Relaxed structures from a DFT study of HCOOH adsorbed on Ru(0001), with a quarter layer of O in hcp hollows (2×2)

They can include metastable forms and reference structures, such as a clean host or a free molecule. Learned potentials proposed many of the starting structures, and made any amorphous part.

A slab (CH2O6Ru64), relaxed in r2SCAN+rVV10 with the first 32 atoms held:
73
Lattice="10.788 0 0 -5.394 9.3427 0 0 0 24" pbc="T T F"
Ru 0 1.557 5
Ru 2.697 1.557 5
Ru 5.394 1.557 5
Ru 8.091 1.557 5
Ru -1.349 3.893 5
Ru 1.349 3.893 5
Ru 4.045 3.893 5
Ru 6.743 3.893 5
Ru -2.697 6.229 5
Ru 0 6.229 5
Ru 2.697 6.229 5
Ru 5.394 6.229 5
Ru -4.045 8.564 5
Ru -1.349 8.564 5
Ru 1.349 8.564 5
Ru 4.045 8.564 5
Ru 1.349 0.779 7.126
Ru 4.045 0.779 7.126
Ru 6.743 0.779 7.126
Ru 9.44 0.779 7.126
Ru 0 3.114 7.126
Ru 2.697 3.114 7.126
Ru 5.394 3.114 7.126
Ru 8.091 3.114 7.126
Ru -1.349 5.45 7.126
Ru 1.349 5.45 7.126
Ru 4.045 5.45 7.126
Ru 6.743 5.45 7.126
Ru -2.697 7.786 7.126
Ru 0 7.786 7.126
Ru 2.697 7.786 7.126
Ru 5.394 7.786 7.126
Ru 0.007 1.552 9.215
Ru 5.402 1.552 9.215
Ru -2.69 6.225 9.212
Ru 2.704 6.226 9.216
Ru 2.702 1.537 9.276
Ru 8.097 1.526 9.274
Ru -1.321 3.903 9.274
Ru 1.327 3.904 9.269
Ru 4.07 3.901 9.271
Ru 6.718 3.906 9.27
Ru 0.002 6.2 9.267
Ru 5.402 6.2 9.267
Ru -4.017 8.575 9.273
Ru -1.373 8.578 9.27
Ru 1.378 8.575 9.27
Ru 4.02 8.579 9.267
Ru 2.698 3.126 11.316
Ru 8.09 3.113 11.269
Ru 1.264 5.416 11.343
Ru 4.141 5.412 11.344
Ru 0.004 7.784 11.265
Ru 5.389 7.784 11.264
Ru 1.428 0.718 11.355
Ru 3.976 0.723 11.352
Ru 6.829 0.727 11.365
Ru 9.362 0.731 11.364
Ru -0.011 3.204 11.356
Ru 5.406 3.206 11.355
Ru -1.264 5.403 11.362
Ru 6.667 5.409 11.361
Ru -2.697 7.873 11.361
Ru 2.697 7.87 11.369
O 0.008 1.558 12.483
O 5.4 1.56 12.483
O -2.691 6.222 12.492
O 2.704 6.2 12.544
O 2.705 2.922 13.457
H 2.734 5.356 13.847
C 2.734 3.536 14.522
O 2.752 4.816 14.706
H 2.749 2.974 15.46

A slab (CH2O6Ru64), relaxed in r2SCAN+rVV10 with the first 32 atoms held:
73
Lattice="10.788 0 0 -5.394 9.3427 0 0 0 24" pbc="T T F"
Ru 0 1.557 5
Ru 2.697 1.557 5
Ru 5.394 1.557 5
Ru 8.091 1.557 5
Ru -1.349 3.893 5
Ru 1.349 3.893 5
Ru 4.045 3.893 5
Ru 6.743 3.893 5
Ru -2.697 6.229 5
Ru 0 6.229 5
Ru 2.697 6.229 5
Ru 5.394 6.229 5
Ru -4.045 8.564 5
Ru -1.349 8.564 5
Ru 1.349 8.564 5
Ru 4.045 8.564 5
Ru 1.349 0.779 7.126
Ru 4.045 0.779 7.126
Ru 6.743 0.779 7.126
Ru 9.44 0.779 7.126
Ru 0 3.114 7.126
Ru 2.697 3.114 7.126
Ru 5.394 3.114 7.126
Ru 8.091 3.114 7.126
Ru -1.349 5.45 7.126
Ru 1.349 5.45 7.126
Ru 4.045 5.45 7.126
Ru 6.743 5.45 7.126
Ru -2.697 7.786 7.126
Ru 0 7.786 7.126
Ru 2.697 7.786 7.126
Ru 5.394 7.786 7.126
Ru 0.007 1.551 9.211
Ru 5.401 1.553 9.215
Ru -2.691 6.225 9.213
Ru 2.706 6.226 9.211
Ru 2.701 1.533 9.274
Ru 8.097 1.527 9.272
Ru -1.321 3.904 9.27
Ru 1.327 3.905 9.274
Ru 4.069 3.901 9.274
Ru 6.717 3.907 9.27
Ru 0.004 6.2 9.27
Ru 5.4 6.199 9.274
Ru -4.017 8.574 9.274
Ru -1.373 8.58 9.27
Ru 1.378 8.575 9.272
Ru 4.021 8.579 9.269
Ru 2.691 3.118 11.318
Ru 8.092 3.114 11.266
Ru -0.014 3.195 11.35
Ru 1.271 5.422 11.35
Ru 0.001 7.785 11.266
Ru 5.392 7.787 11.267
Ru 1.427 0.721 11.357
Ru 3.974 0.722 11.354
Ru 6.831 0.728 11.363
Ru 9.366 0.736 11.365
Ru 5.408 3.204 11.354
Ru -1.266 5.403 11.363
Ru 4.135 5.411 11.356
Ru 6.668 5.407 11.361
Ru -2.697 7.872 11.361
Ru 2.698 7.871 11.365
O 0.014 1.555 12.501
O 5.398 1.555 12.48
O -2.691 6.225 12.495
O 2.707 6.218 12.501
O 2.883 3.014 13.461
H 0.807 4.203 13.503
C 2.239 3.385 14.438
O 1.111 4.031 14.443
H 2.609 3.177 15.446

A slab (CH2O6Ru64), relaxed in r2SCAN+rVV10 with the first 32 atoms held:
73
Lattice="10.788 0 0 -5.394 9.3427 0 0 0 24" pbc="T T F"
Ru 0 1.557 5
Ru 2.697 1.557 5
Ru 5.394 1.557 5
Ru 8.091 1.557 5
Ru -1.349 3.893 5
Ru 1.349 3.893 5
Ru 4.045 3.893 5
Ru 6.743 3.893 5
Ru -2.697 6.229 5
Ru 0 6.229 5
Ru 2.697 6.229 5
Ru 5.394 6.229 5
Ru -4.045 8.564 5
Ru -1.349 8.564 5
Ru 1.349 8.564 5
Ru 4.045 8.564 5
Ru 1.349 0.779 7.126
Ru 4.045 0.779 7.126
Ru 6.743 0.779 7.126
Ru 9.44 0.779 7.126
Ru 0 3.114 7.126
Ru 2.697 3.114 7.126
Ru 5.394 3.114 7.126
Ru 8.091 3.114 7.126
Ru -1.349 5.45 7.126
Ru 1.349 5.45 7.126
Ru 4.045 5.45 7.126
Ru 6.743 5.45 7.126
Ru -2.697 7.786 7.126
Ru 0 7.786 7.126
Ru 2.697 7.786 7.126
Ru 5.394 7.786 7.126
Ru 0.006 1.553 9.215
Ru 5.403 1.553 9.215
Ru -2.69 6.225 9.213
Ru 2.704 6.226 9.214
Ru 2.702 1.53 9.274
Ru 8.097 1.526 9.275
Ru -1.321 3.904 9.273
Ru 1.325 3.905 9.268
Ru 4.073 3.901 9.271
Ru 6.718 3.908 9.27
Ru 0.002 6.2 9.27
Ru 5.401 6.201 9.27
Ru -4.018 8.575 9.272
Ru -1.374 8.58 9.269
Ru 1.379 8.574 9.274
Ru 4.019 8.579 9.271
Ru 2.695 3.124 11.299
Ru 8.09 3.113 11.268
Ru 1.266 5.416 11.346
Ru 4.138 5.412 11.348
Ru 0.001 7.787 11.267
Ru 5.393 7.787 11.266
Ru 1.427 0.722 11.355
Ru 3.975 0.727 11.354
Ru 6.828 0.727 11.369
Ru 9.364 0.733 11.369
Ru -0.012 3.202 11.353
Ru 5.406 3.203 11.354
Ru -1.264 5.403 11.362
Ru 6.667 5.408 11.361
Ru -2.697 7.874 11.362
Ru 2.697 7.864 11.373
O 0.016 1.561 12.498
O 5.393 1.559 12.491
O -2.69 6.224 12.492
O 2.703 6.188 12.517
O 2.701 3.328 13.552
H 2.637 4.249 13.87
H 2.422 1.426 14.183
C 2.368 2.454 14.565
O 2.087 2.822 15.657

A slab (CH2O6Ru64), relaxed in rev-vdW-DF2 with the first 32 atoms held:
73
Lattice="10.8452 0 0 -5.4226 9.3922 0 0 0 24.1272" pbc="T T F"
Ru 0 1.565 5.027
Ru 2.711 1.565 5.027
Ru 5.423 1.565 5.027
Ru 8.134 1.565 5.027
Ru -1.356 3.914 5.027
Ru 1.356 3.914 5.027
Ru 4.066 3.914 5.027
Ru 6.779 3.914 5.027
Ru -2.711 6.262 5.027
Ru 0 6.262 5.027
Ru 2.711 6.262 5.027
Ru 5.423 6.262 5.027
Ru -4.066 8.609 5.027
Ru -1.356 8.609 5.027
Ru 1.356 8.609 5.027
Ru 4.066 8.609 5.027
Ru 1.356 0.783 7.164
Ru 4.066 0.783 7.164
Ru 6.779 0.783 7.164
Ru 9.49 0.783 7.164
Ru 0 3.131 7.164
Ru 2.711 3.131 7.164
Ru 5.423 3.131 7.164
Ru 8.134 3.131 7.164
Ru -1.356 5.479 7.164
Ru 1.356 5.479 7.164
Ru 4.066 5.479 7.164
Ru 6.779 5.479 7.164
Ru -2.711 7.827 7.164
Ru 0 7.827 7.164
Ru 2.711 7.827 7.164
Ru 5.423 7.827 7.164
Ru 2.715 1.548 9.324
Ru 8.139 1.537 9.32
Ru 0.006 1.561 9.266
Ru 5.43 1.56 9.266
Ru -1.33 3.923 9.32
Ru 1.336 3.923 9.317
Ru 4.089 3.921 9.319
Ru 6.755 3.926 9.317
Ru 0.001 6.236 9.313
Ru 5.429 6.236 9.313
Ru -2.705 6.258 9.263
Ru 2.717 6.259 9.266
Ru -4.041 8.62 9.32
Ru -1.379 8.624 9.317
Ru 1.383 8.62 9.317
Ru 4.043 8.623 9.314
Ru 8.133 3.129 11.33
Ru 0.004 7.825 11.326
Ru 5.418 7.825 11.326
Ru 1.433 0.723 11.415
Ru 3.999 0.728 11.412
Ru 6.864 0.731 11.424
Ru 9.413 0.737 11.424
Ru 2.711 3.144 11.383
Ru -0.013 3.219 11.415
Ru 5.436 3.22 11.414
Ru -1.273 5.433 11.421
Ru 1.273 5.448 11.4
Ru 4.16 5.442 11.403
Ru 6.705 5.439 11.42
Ru -2.712 7.912 11.42
Ru 2.711 7.908 11.428
O 5.429 1.567 12.55
O 0.007 1.566 12.55
O 2.718 6.232 12.61
O -2.705 6.255 12.559
O 2.709 2.946 13.53
H 2.713 5.401 13.927
C 2.711 3.563 14.603
O 2.713 4.851 14.794
H 2.712 2.994 15.546

A slab (CH2O6Ru64), relaxed in vdW-DF2 with the first 32 atoms held:
73
Lattice="11.1785 0 0 -5.5893 9.6809 0 0 0 24.8688" pbc="T T F"
Ru 0 1.613 5.181
Ru 2.795 1.613 5.181
Ru 5.589 1.613 5.181
Ru 8.384 1.613 5.181
Ru -1.398 4.034 5.181
Ru 1.398 4.034 5.181
Ru 4.191 4.034 5.181
Ru 6.987 4.034 5.181
Ru -2.795 6.455 5.181
Ru 0 6.455 5.181
Ru 2.795 6.455 5.181
Ru 5.589 6.455 5.181
Ru -4.191 8.874 5.181
Ru -1.398 8.874 5.181
Ru 1.398 8.874 5.181
Ru 4.191 8.874 5.181
Ru 1.398 0.807 7.384
Ru 4.191 0.807 7.384
Ru 6.987 0.807 7.384
Ru 9.782 0.807 7.384
Ru 0 3.227 7.384
Ru 2.795 3.227 7.384
Ru 5.589 3.227 7.384
Ru 8.384 3.227 7.384
Ru -1.398 5.647 7.384
Ru 1.398 5.647 7.384
Ru 4.191 5.647 7.384
Ru 6.987 5.647 7.384
Ru -2.795 8.068 7.384
Ru 0 8.068 7.384
Ru 2.795 8.068 7.384
Ru 5.589 8.068 7.384
Ru 0.006 1.609 9.543
Ru 5.595 1.609 9.542
Ru -2.789 6.452 9.539
Ru 2.8 6.452 9.543
Ru 2.798 1.593 9.618
Ru 8.389 1.579 9.61
Ru -1.367 4.046 9.609
Ru 1.374 4.045 9.607
Ru 4.218 4.043 9.611
Ru 6.958 4.049 9.604
Ru 0.001 6.422 9.602
Ru 5.596 6.423 9.603
Ru -4.161 8.889 9.61
Ru -1.426 8.892 9.605
Ru 1.43 8.886 9.607
Ru 4.162 8.89 9.603
Ru 2.794 3.244 11.726
Ru 8.383 3.225 11.669
Ru 0.004 8.067 11.666
Ru 5.584 8.066 11.666
Ru 1.489 0.739 11.771
Ru 4.111 0.744 11.768
Ru 7.087 0.746 11.781
Ru 9.69 0.752 11.78
Ru -0.015 3.331 11.769
Ru 5.604 3.332 11.768
Ru -1.302 5.594 11.776
Ru 1.297 5.608 11.754
Ru 4.303 5.603 11.757
Ru 6.901 5.601 11.774
Ru -2.795 8.168 11.776
Ru 2.794 8.164 11.787
O 0.007 1.614 12.892
O 5.597 1.615 12.891
O -2.787 6.448 12.904
O 2.802 6.417 12.95
O 2.798 3.09 13.99
H 2.801 5.546 14.386
C 2.803 3.708 15.06
O 2.804 5.017 15.245
H 2.808 3.166 16.008
